Relaxed surfaces of Ta5Al3C (P63/mcm)

Miller indices refer to the conventional cell with roughly a = 7.8 Å, c = 5.4 Å. A slab's termination, or an adsorbate's site, needn't be the most stable one. Unless it was free, the lattice is the bulk crystal's, which may come from another functional.

A (11-20) slab (18 Al, 6 C and 30 Ta atoms), relaxed in r2SCAN:
54
Lattice="5.3148 0 0 0 13.4448 0 0 0 26.2682" pbc="T T F"
Al 3.986 2.625 7.479
Al 3.986 10.819 7.479
Ta 3.986 0 7.759
Ta 1.329 1.594 8.455
Al 3.986 6.722 8.486
Ta 1.329 11.851 8.455
Ta 2.675 4.348 9.192
Ta 5.298 4.348 9.192
Ta 2.675 9.097 9.192
Ta 5.298 9.097 9.192
C 0.024 0 9.32
C 2.634 0 9.32
Al 1.329 6.722 9.727
Ta 3.986 1.588 10.227
Ta 3.986 11.857 10.227
Al 1.329 2.753 10.862
Al 1.329 10.691 10.862
Ta 1.329 0 11.083
Ta 3.986 6.722 11.391
Al 3.986 4.014 11.545
Al 3.986 9.43 11.545
Ta 1.329 5.175 12.195
Ta 1.329 8.27 12.195
Al 3.986 0 12.438
Ta 0 2.256 13.134
Ta 2.657 2.256 13.134
C 0 6.722 13.134
C 2.657 6.722 13.134
Ta 0 11.189 13.134
Ta 2.657 11.189 13.134
Al 1.329 0 13.83
Ta 3.986 5.175 14.073
Ta 3.986 8.27 14.073
Al 1.329 4.014 14.723
Al 1.329 9.43 14.723
Ta 1.329 6.722 14.877
Ta 3.986 0 15.185
Al 3.986 2.753 15.406
Al 3.986 10.691 15.406
Ta 1.329 1.588 16.041
Ta 1.329 11.857 16.041
Al 3.986 6.722 16.541
C 2.681 0 16.948
C 5.291 0 16.948
Ta 0.017 4.348 17.076
Ta 2.64 4.348 17.076
Ta 0.017 9.097 17.076
Ta 2.64 9.097 17.076
Ta 3.986 1.594 17.813
Al 1.329 6.722 17.782
Ta 3.986 11.851 17.813
Ta 1.329 0 18.509
Al 1.329 2.625 18.789
Al 1.329 10.819 18.789

A (10-11) slab (18 Al, 6 C and 30 Ta atoms), relaxed in r2SCAN with the first 20 atoms held:
54
Lattice="7.7624 0 0 3.8812 8.5696 0 0 0 26.8202" pbc="T T F"
Al 6.176 1.331 11.032
Ta 2.98 4.873 11.619
C 3.881 6.921 11.693
Ta 0.901 0.401 11.767
Ta 3.881 1.758 12.388
Al 5.467 3.943 12.354
Al 7.053 7.746 12.735
Ta 9.841 7.746 12.735
Al 1.586 2.979 13.116
Ta 7.762 5.164 13.083
Ta 4.783 6.521 13.704
C 0 0 13.778
Ta 6.861 2.049 13.852
Al 10.058 5.591 14.439
Ta 3.881 3.406 14.473
Ta 1.803 0.824 14.82
Al 4.591 0.824 14.82
Al 6.176 4.627 15.201
Ta 7.762 6.812 15.167
Ta 10.742 8.169 15.788
C 3.506 3.703 7.514
Ta 4.692 5.404 7.849
Ta 2.999 1.764 7.851
Al 7.043 4.103 8.168
Al 5.547 0.712 8.256
Ta 7.73 6.713 8.314
Al 5.353 7.99 8.309
Ta 9.745 4.473 8.818
Ta 8.028 1.658 9
Ta 4.763 3.197 9.553
C 3.881 5.239 9.692
Ta 10.739 7.335 9.745
Ta 3.662 0.114 10.141
Al 2.296 2.413 10.448
Ta 5.695 6.136 10.641
Al 8.49 6.216 10.771
Ta 7.718 3.595 10.874
C 7.758 1.688 15.862
Ta 8.711 3.688 15.85
Ta 3.919 5.072 16.636
Al 5.468 7.292 16.584
Al 3.214 2.401 16.826
Ta 6.014 2.511 16.865
Al 9.297 6.179 17.248
Ta 7.872 8.459 17.391
Ta 0.909 1.259 17.779
Ta 6.811 5.222 17.8
C 7.711 3.277 18.087
Ta 1.859 3.922 18.638
Ta 3.671 6.9 18.599
Al 6.129 0.661 18.9
Al 4.61 4.051 19.122
Al 6.14 7.643 19.245
Ta 3.375 1.641 19.353

A (11-22) slab (30 Al, 10 C and 50 Ta atoms), relaxed in r2SCAN:
90
Lattice="9.4075 0 0 0 13.4448 0 0 0 25.0619" pbc="T T F"
Al 9.376 0 7.216
C 6.561 0 7.935
Ta 5.147 1.6 7.948
Al 9.143 3.946 7.885
Al 9.143 9.498 7.885
Ta 5.147 11.845 7.948
Ta 1.551 1.931 8.117
Al 3.631 3.973 8.077
Ta 6.331 4.349 8.098
Ta 6.331 9.096 8.098
Al 3.631 9.471 8.077
Ta 1.551 11.514 8.117
C 1.645 6.722 8.172
Ta 3.762 6.722 8.417
Ta 9.028 6.722 8.376
Al 3.193 0 8.811
Ta 7.877 1.597 8.881
Ta 7.877 11.848 8.881
Al 6.414 6.722 9.39
Ta 1.72 5.143 9.809
Ta 1.72 8.302 9.809
Ta 3.218 2.266 10.23
Ta 3.218 11.178 10.23
Ta 0.784 0 10.285
Ta 5.668 0 10.323
C 7.881 0 10.347
Al 5.913 2.777 10.258
Ta 7.888 4.582 10.275
Ta 7.888 8.863 10.275
Al 5.913 10.668 10.258
C 3.17 6.722 10.4
Al 0.544 2.745 10.501
Al 0.544 10.7 10.501
Ta 4.722 5.163 10.974
Ta 4.722 8.282 10.974
Al 9.322 6.722 11.145
Al 3.33 0 11.762
Ta 7.957 1.531 11.979
Ta 7.957 11.914 11.979
Al 2.636 3.95 12.329
Al 2.636 9.494 12.329
C 0 0 12.531
Ta 4.704 2.219 12.531
Ta 0 4.427 12.531
Ta 2.468 6.722 12.482
C 4.704 6.722 12.531
Ta 0 9.018 12.531
Ta 4.704 11.226 12.531
Ta 6.939 6.722 12.58
Al 6.772 3.95 12.733
Al 6.772 9.494 12.733
Ta 1.451 1.531 13.083
Ta 1.451 11.914 13.083
Al 6.077 0 13.3
Al 0.086 6.722 13.917
Ta 4.686 5.163 14.088
Ta 4.686 8.282 14.088
Al 8.864 2.745 14.561
Al 8.864 10.7 14.561
C 1.527 0 14.714
Ta 3.74 0 14.738
C 6.238 6.722 14.662
Ta 8.623 0 14.776
Ta 6.19 2.266 14.832
Al 3.494 2.777 14.803
Ta 1.52 4.582 14.787
Ta 1.52 8.863 14.787
Al 3.494 10.668 14.803
Ta 6.19 11.178 14.832
Ta 7.688 5.143 15.253
Ta 7.688 8.302 15.253
Al 2.994 6.722 15.672
Ta 1.53 1.597 16.181
Ta 1.53 11.848 16.181
Al 6.214 0 16.251
Ta 5.646 6.722 16.645
Ta 0.379 6.722 16.686
Ta 7.857 1.931 16.945
C 7.762 6.722 16.89
Ta 7.857 11.514 16.945
Al 5.776 3.973 16.985
Ta 3.076 4.349 16.964
Ta 3.076 9.096 16.964
Al 5.776 9.471 16.985
C 2.847 0 17.127
Ta 4.26 1.6 17.114
Ta 4.26 11.845 17.114
Al 0.265 3.946 17.176
Al 0.265 9.498 17.176
Al 0.032 0 17.846

A (21-30) slab (30 Al, 10 C and 50 Ta atoms), relaxed in r2SCAN:
90
Lattice="5.3148 0 0 0 20.5373 0 0 0 29.2162" pbc="T T F"
Al 3.986 2.374 7.395
Ta 3.986 20.338 8.086
Al 3.986 17.689 8.299
Ta 1.329 1.455 8.489
Ta 0.007 4.425 8.743
Ta 2.65 4.425 8.743
Al 1.329 6.854 8.889
Ta 1.329 18.865 9.073
C 0.025 0.045 9.633
C 2.632 0.045 9.633
Al 3.986 9.567 9.786
Al 3.986 13.814 10.038
Ta 3.986 1.749 10.238
Ta 3.986 6.89 10.347
Ta 2.676 16.281 10.294
Ta 5.296 16.281 10.294
Al 1.329 3.028 10.619
Ta 3.986 19.183 10.808
Ta 1.329 8.72 10.934
Al 3.986 4.339 11.074
Ta 2.675 11.576 11.122
Ta 5.297 11.576 11.122
Al 1.329 14.027 11.245
Ta 1.329 0.368 11.372
Ta 1.329 5.634 11.459
Al 1.329 18.154 11.655
C 2.658 7.332 12.044
C 5.314 7.332 12.044
Ta 3.986 9.048 12.607
Al 3.986 17.038 12.55
Al 3.986 0.587 12.713
Ta 0 2.92 12.949
Ta 2.658 2.92 12.949
Ta 3.986 14.353 12.896
Al 1.329 10.339 13.075
Ta 3.986 5.979 13.259
Ta 1.329 16.024 13.415
Al 3.986 11.699 13.5
Ta 1.329 7.666 13.799
Ta 0 19.046 13.809
Ta 2.657 19.046 13.809
Ta 1.329 12.965 13.963
Al 1.329 0.845 14.088
Al 1.329 4.938 14.125
C 0 14.669 14.608
C 2.657 14.669 14.608
Al 3.986 3.863 15.091
Al 3.986 7.957 15.128
Ta 3.986 16.374 15.253
Ta 3.986 1.135 15.417
Ta 0 10.293 15.407
Ta 2.658 10.293 15.407
Al 1.329 17.64 15.717
Ta 3.986 13.314 15.801
Ta 1.329 2.823 15.957
Al 3.986 19 16.142
Ta 0 5.882 16.267
Ta 2.657 5.882 16.267
Ta 1.329 14.986 16.32
Al 1.329 8.215 16.503
Ta 1.329 20.291 16.609
Al 1.329 12.301 16.666
C 0.001 1.47 17.172
C 2.656 1.47 17.172
Al 3.986 11.185 17.562
Ta 3.986 3.167 17.758
Ta 3.986 8.434 17.844
Al 3.986 15.312 17.971
Al 1.329 4.463 18.142
Ta 0.018 17.762 18.095
Ta 2.64 17.762 18.095
Ta 3.986 0.082 18.282
Ta 1.329 10.156 18.408
Al 3.986 5.774 18.598
Ta 1.329 1.911 18.869
Ta 0.018 13.058 18.922
Ta 2.639 13.058 18.922
Ta 1.329 7.052 18.978
Al 1.329 15.525 19.178
Al 1.329 19.772 19.43
C 2.682 8.756 19.583
C 5.29 8.756 19.583
Ta 3.986 10.474 20.143
Al 3.986 1.948 20.327
Ta 2.665 4.376 20.474
Ta 5.308 4.376 20.474
Ta 3.986 7.347 20.727
Al 1.329 11.65 20.918
Ta 1.329 9.001 21.13
Al 1.329 6.427 21.821
